Relaxed surfaces of Ga2Cu2Li4Se5S3Cs4 (C2)

Miller indices refer to the conventional cell with roughly a = 13.2 Å, b = 14.4 Å, c = 11.8 Å, beta = 116.6°. A slab's termination, or an adsorbate's site, needn't be the most stable one. Unless it was free, the lattice is the bulk crystal's, which may come from another functional.

A (132) slab (32 Cs, 16 Cu, 16 Ga, 32 Li, 24 S and 40 Se atoms), relaxed in r2SCAN with the first 80 atoms held:
160
Lattice="17.4266 0 0 -6.9316 18.2337 0 0 0 27.5121" pbc="T T F"
Cu 7.924 6.704 11.336
Cu 14.908 0.075 11.413
Ga 4.48 4.575 11.422
Cu 11.437 9.138 11.364
Ga 1.026 13.673 11.441
Li 4.452 15.895 11.365
Cu 1.052 2.421 11.533
Li -2.433 11.502 11.464
Se -0.249 15.679 12.021
S 3.289 6.442 12.053
Se 6.753 8.906 12.057
Se 10.04 11.118 12.12
Cs 6.831 1.114 12.158
S 13.521 1.874 12.153
Cs 10.176 3.409 12.221
Se -0.386 4.348 12.153
Cs 13.572 5.673 12.237
Cs -0.128 8.045 12.178
Cs 3.284 10.285 12.218
S -0.066 11.815 12.233
Cs -3.66 17.079 12.215
S 3.361 18.014 12.167
Se 17.314 0.263 12.255
Se 3.388 2.58 12.331
Se 13.815 9.333 12.256
Cs 6.652 12.544 12.319
S -3.819 13.424 12.288
S 3.143 13.962 12.282
Cs 10.213 14.81 12.264
Se 6.732 4.794 12.361
Se 10.207 7.149 12.397
Se 6.788 16.292 12.417
Ga 12.431 0.024 12.995
Li 15.853 2.226 12.953
Li 1.999 4.589 13.015
Li 5.506 6.923 13.03
Ga 8.968 9.137 12.999
Li 12.422 11.363 12.956
Li -1.483 13.674 12.994
Li 2.072 16.065 13.028
Cu 9.913 0.037 14.511
Li 2.928 6.793 14.511
Cu -0.531 15.836 14.482
Li 13.47 2.4 14.611
Ga -0.498 4.572 14.587
Cu 6.453 9.208 14.559
Ga -3.976 13.707 14.568
Cu 10.023 11.553 14.679
Se -1.773 6.578 15.167
S -5.166 15.574 15.2
Se -1.703 18.038 15.203
Se 8.516 2.017 15.266
S 1.838 8.912 15.313
Cs -1.624 10.246 15.304
S 5.065 11.006 15.299
Se 8.585 13.48 15.299
Cs 8.843 17.177 15.324
Se 12.291 0.231 15.403
Cs 1.76 1.184 15.364
S 15.837 2.713 15.38
S 12.083 4.322 15.435
S 1.62 4.86 15.429
Cs 8.689 5.708 15.411
Cs 12.243 7.978 15.361
Se 8.858 9.395 15.401
Cs 1.72 12.541 15.368
Cs 5.117 14.805 15.383
Cs 5.128 3.442 15.465
Se 12.359 11.712 15.477
Se -1.724 13.927 15.507
Se 1.752 16.282 15.543
Se 5.264 7.19 15.563
Ga 7.444 0.036 16.145
Li 10.898 2.261 16.102
Li 14.42 4.573 16.14
Ga 3.976 9.156 16.141
Li 7.397 11.358 16.099
Li 0.549 6.963 16.174
Li 10.97 13.721 16.161
Li -2.949 16.055 16.176
Li 12.822 6.882 8.342
Li 5.912 2.373 8.444
Ga 9.474 4.615 8.733
Ga 5.979 13.76 8.69
Se 8.209 6.584 8.847
Cu -0.882 9.171 8.843
Cu 2.46 11.45 8.826
Cu 9.403 15.997 8.819
Se 4.88 11.703 8.874
Se 8.241 18.106 8.925
Cu -4.411 18.215 8.858
Se 4.866 0.188 8.996
Se 1.078 2.015 8.997
S 8.4 2.721 8.971
Cs 4.735 7.92 9.016
Se 1.46 9.332 9.033
Cs 8.397 10.169 8.993
Se 1.122 13.485 9.013
Se 8.306 13.899 8.955
Cs -2.272 14.821 9.003
S 4.795 15.615 8.953
Cs 1.298 17.1 8.961
Cs 11.768 1.073 9.121
S 11.632 4.836 9.068
Cs 1.284 5.711 9.069
Se -2.228 7.138 9.115
S 11.797 8.929 9.056
S -2.368 10.986 9.055
Cs 11.844 12.431 9.146
Se -5.677 16.172 9.145
Cs 15.205 3.392 9.193
S 4.613 4.338 9.161
Ga 0.03 0.019 9.828
Li 3.503 2.216 9.799
Li 6.882 4.601 9.813
Ga -3.45 9.136 9.826
Li -0.015 11.337 9.812
Li 3.435 13.75 9.833
Li 10.525 7.043 9.887
Li 6.994 16.151 9.885
Cu -1.969 6.616 17.617
Cu 1.465 9.143 17.649
Cu 4.969 0.059 17.684
Ga 11.919 4.579 17.734
Li 4.965 11.601 17.712
Li -5.496 15.82 17.654
Cu 8.446 2.578 17.782
Ga 8.459 13.709 17.759
Cs 14.148 1.212 18.42
Cs 0.162 3.489 18.44
S 10.788 6.482 18.352
Cs 10.574 10.431 18.431
S 3.587 13.468 18.401
Se 7.271 15.725 18.437
S -6.581 18.016 18.439
Se 7.327 0.266 18.538
S 3.562 1.91 18.531
Se 7.008 4.417 18.495
Cs 7.23 8.076 18.475
Se -3.287 8.956 18.482
Se 3.808 9.34 18.545
S 7.346 11.87 18.502
S 10.625 13.948 18.534
Cs 0.312 14.876 18.548
Cs 3.739 17.113 18.481
Se 10.8 2.629 18.648
Cs 3.678 5.75 18.557
Se 0.08 11.115 18.58
Cs -3.376 12.666 18.604
Se 14.212 4.788 18.669
Ga 2.512 0.005 18.804
Se 0.241 7.115 18.783
Ga -1.002 9.076 18.809
Se -3.153 16.294 18.812
Li 5.962 2.291 19.062
Li 9.361 4.68 19.146
Li 2.576 11.491 19.062
Li 5.805 13.718 19.104
Li 12.976 6.853 19.183
Li 9.632 16.002 19.198

A (100) slab (16 Cs, 8 Cu, 8 Ga, 16 Li, 12 S and 20 Se atoms), relaxed in r2SCAN:
80
Lattice="11.7974 0 0 0 14.3686 0 0 0 28.0219" pbc="T T F"
Li 2.895 0.028 8.501
Li 8.594 14.342 8.594
Li 8.837 7.212 8.687
Cu 2.948 7.206 8.958
Se 10.341 1.318 9.522
Cs 1.392 3.761 9.489
Se 4.626 5.828 9.523
Se 1.263 8.574 9.522
Se 4.514 1.381 9.574
Cs 7.458 3.594 9.573
Cs 4.52 10.689 9.571
Cs 10.202 10.838 9.58
Se 1.45 12.891 9.612
S 10.324 5.863 9.794
S 7.354 8.542 9.824
S 7.307 12.958 9.821
Ga 11.793 14.329 10.896
Ga 11.748 7.15 11.029
Ga 5.937 7.24 11.046
Ga 5.875 14.317 10.977
Cu 2.989 14.288 11.123
Cu 8.848 14.273 11.146
Li 8.843 7.191 11.241
Li 2.935 7.212 11.32
Se 1.338 1.354 12.383
Se 7.253 1.366 12.417
S 1.317 5.91 12.443
S 4.539 13.058 12.394
Cs 4.275 3.571 12.527
Cs 10.234 3.578 12.532
Se 7.25 5.796 12.546
S 4.58 8.447 12.486
Se 10.432 8.588 12.537
Cs 1.664 10.792 12.548
Se 10.491 12.974 12.466
Cs 7.437 10.777 12.619
Cu 8.837 7.201 13.911
Li 8.859 14.343 13.916
Li 2.976 14.357 13.855
Li 2.981 7.141 13.996
Li 5.873 14.325 14.026
Cu 0.017 0.017 14.111
Li 11.792 7.159 14.106
Li 5.878 7.173 14.167
Cs 1.417 3.593 15.403
S 4.275 1.263 15.536
Se 10.22 1.404 15.485
Cs 7.19 3.608 15.474
Cs 4.579 10.755 15.495
Cs 10.418 10.762 15.49
Se 1.604 12.98 15.476
Se 10.161 5.789 15.556
S 4.315 5.874 15.628
Se 7.516 8.538 15.638
Se 1.601 8.55 15.605
S 7.537 13.095 15.579
Li 5.919 0.028 16.702
Li 0.011 0.007 16.781
Cu 0.006 7.088 16.876
Cu 5.865 7.104 16.898
Ga 2.917 0.055 16.975
Ga 2.979 7.133 17.045
Ga 8.903 14.334 16.993
Ga 8.858 7.145 17.125
S 1.5 1.358 18.198
S 1.547 5.774 18.201
S 10.327 13.047 18.228
Cs 10.45 3.653 18.442
Se 7.404 5.707 18.41
Se 4.34 8.565 18.448
Cs 1.396 10.779 18.449
Se 7.591 1.39 18.5
Cs 4.334 3.505 18.451
Se 10.31 8.502 18.499
Cs 7.462 10.946 18.533
Se 4.228 13.013 18.499
Cu 5.906 0.022 19.064
Li 0.017 0.028 19.335
Li 0.26 7.158 19.428
Li 5.959 7.212 19.52

A (11-1) slab (16 Cs, 8 Cu, 8 Ga, 16 Li, 12 S and 20 Se atoms), relaxed in r2SCAN with the first 42 atoms held:
80
Lattice="9.7498 0 0 -4.3995 12.0596 0 0 0 33.3984" pbc="T T F"
Ga 4.466 2.344 12.438
Ga -2.608 8.374 12.438
Se -3.214 10.696 12.755
Cs 3.088 9.45 12.863
S -0.44 8.067 13.159
Li 6.3 4.487 13.532
Li -0.749 10.532 13.543
Se 5.694 6.962 13.769
Cs 2.205 5.597 13.974
Se -1.09 4.082 14.368
Cu -1.663 6.548 14.538
Li 5.333 0.494 14.564
Se 4.72 2.945 14.799
Cs 1.365 1.47 15.207
Se 7.711 0.098 15.384
Cu 7.02 2.474 15.579
Li -0.005 8.573 15.558
S -0.335 10.99 15.974
Cs 5.903 9.645 16.261
Se 2.42 8.384 16.358
Ga -0.832 4.695 16.692
Ga 1.826 10.732 16.706
Se -1.384 7.025 17.034
Cs 4.895 5.785 17.222
Se 1.469 4.401 17.377
Li 8.11 0.808 17.811
Cu 1.046 6.924 17.822
Se 7.45 3.261 17.973
Cs 4.01 1.81 18.264
S 0.659 0.487 18.714
Cu 0.082 2.804 18.78
Li 2.74 8.901 18.831
S 2.155 11.287 18.91
Cs -1.235 9.935 19.385
S 4.981 8.453 19.725
Li 1.799 4.896 19.843
Li 4.46 10.906 19.823
Se 1.302 7.36 20.243
Cs -2.165 5.98 20.464
S 4.124 4.809 20.671
Ga 0.953 1.012 20.94
Ga 3.628 7.041 20.94
Se -0.394 2.311 8.389
Ga 0.052 0.054 8.61
Cs 5.773 1.316 8.7
Se -2.027 11.682 8.788
Se 3.861 10.53 9.276
Li 4.518 8.084 9.494
Cu 1.565 1.821 9.679
Cs 0.427 9.06 9.765
S 6.85 7.885 10.226
Cu -3.466 10.178 10.281
Li 3.457 4.472 10.488
S 2.964 6.706 10.534
Cs -0.49 5.221 10.779
S 5.737 3.767 11.195
Li 5.203 6.281 11.347
Li 2.69 0.121 11.359
Se 2.129 2.682 11.752
Cs 8.354 1.285 12.022
S 4.973 0.113 12.143
Cs 6.703 2.055 21.322
Se 0.343 3.335 21.281
S 3.138 0.679 21.664
Li 2.796 3.182 21.991
Li 5.517 9.14 22.034
Se 4.918 11.642 22.286
Cs 1.429 10.262 22.618
Cu -2.408 10.96 22.556
Se -1.862 8.754 23.032
Li 4.404 5.253 23.088
Se 3.862 7.65 23.286
Cu 6.225 7.192 23.64
Cs 0.55 6.217 23.797
Li 3.59 1.195 23.974
Se 6.842 4.92 24.181
S 3.14 3.563 24.385
Ga 5.317 3.241 24.746
Cs -0.392 2.076 24.84
Se 5.9 1.04 24.977

A (010) slab (16 Cs, 8 Cu, 8 Ga, 16 Li, 12 S and 20 Se atoms), relaxed in r2SCAN with the first 24 atoms held:
80
Lattice="11.7974 0 0 5.8867 11.795 0 0 0 30.7486" pbc="T T F"
S 7.501 4.509 13.038
S 10.184 7.286 13.038
Se 10.423 1.443 13.141
Se 7.261 10.352 13.141
Se 4.495 1.396 13.158
Se 13.337 4.465 13.171
Se 4.347 7.33 13.171
Se 13.189 10.399 13.158
Cs 1.513 1.468 15.405
Cs 7.487 1.534 15.355
Cs 4.549 4.401 15.403
Cs 10.346 4.448 15.374
Cs 7.338 7.347 15.374
Cs 13.135 7.394 15.403
Cs 10.197 10.261 15.355
Cs 16.171 10.327 15.405
Se 4.505 1.433 17.567
Se 13.37 4.467 17.569
Se 4.314 7.328 17.569
Se 13.179 10.362 17.567
S 10.449 1.381 17.695
S 7.476 4.543 17.678
S 10.208 7.252 17.678
S 7.235 10.414 17.695
Cs 7.78 10.299 8.547
Cs 9.981 1.603 8.566
Cs 13.223 4.446 8.608
Cs 4.614 7.221 8.568
Cs 13.091 10.202 8.655
Se 1.343 1.414 10.35
Se 16.326 10.343 10.305
Se 10.234 4.483 10.366
Se 7.478 7.328 10.366
S 7.286 1.302 10.502
S 4.262 4.528 10.514
S 13.428 7.286 10.496
S 10.404 10.429 10.552
Li 5.917 3.049 11.651
Ga 5.887 0.011 11.797
Cu 8.858 0.042 11.773
Li 2.951 2.845 11.755
Li 8.784 2.87 11.779
Cu 11.756 3.15 11.791
Ga 2.953 5.892 11.814
Li 5.917 5.852 11.791
Ga 8.845 5.894 11.796
Li 11.774 5.935 11.786
Cu 5.956 8.626 11.81
Li 11.74 8.717 11.783
Li 8.893 8.914 11.792
Li 14.769 8.93 11.803
Cu 8.856 11.75 11.801
Ga 17.672 11.786 11.787
Li 5.914 3.058 18.893
Cu 5.87 5.859 18.916
Cu 11.839 5.972 18.927
Li 11.779 8.757 18.915
Li 8.8 8.969 18.942
Cu 2.918 2.762 18.974
Li 8.867 2.824 18.954
Li 11.807 3.013 19.008
Ga 2.95 5.894 19.006
Ga 8.845 5.903 18.963
Li 5.856 8.787 19.047
Cu 14.751 9.066 19.016
Li 8.782 11.759 18.957
Ga 11.796 11.792 18.978
Ga 17.652 11.765 19.015
Li 8.856 0.044 19.107
S 7.176 1.436 20.204
S 10.43 10.396 20.159
Se 1.386 1.429 20.346
Se 4.31 4.415 20.324
Se 10.283 4.552 20.345
Se 13.415 7.377 20.302
Se 7.431 7.265 20.355
Se 16.267 10.364 20.39
Cs 4.217 1.3 22.181
Cs 7.296 4.286 22.161
Cs 10.563 7.611 22.174
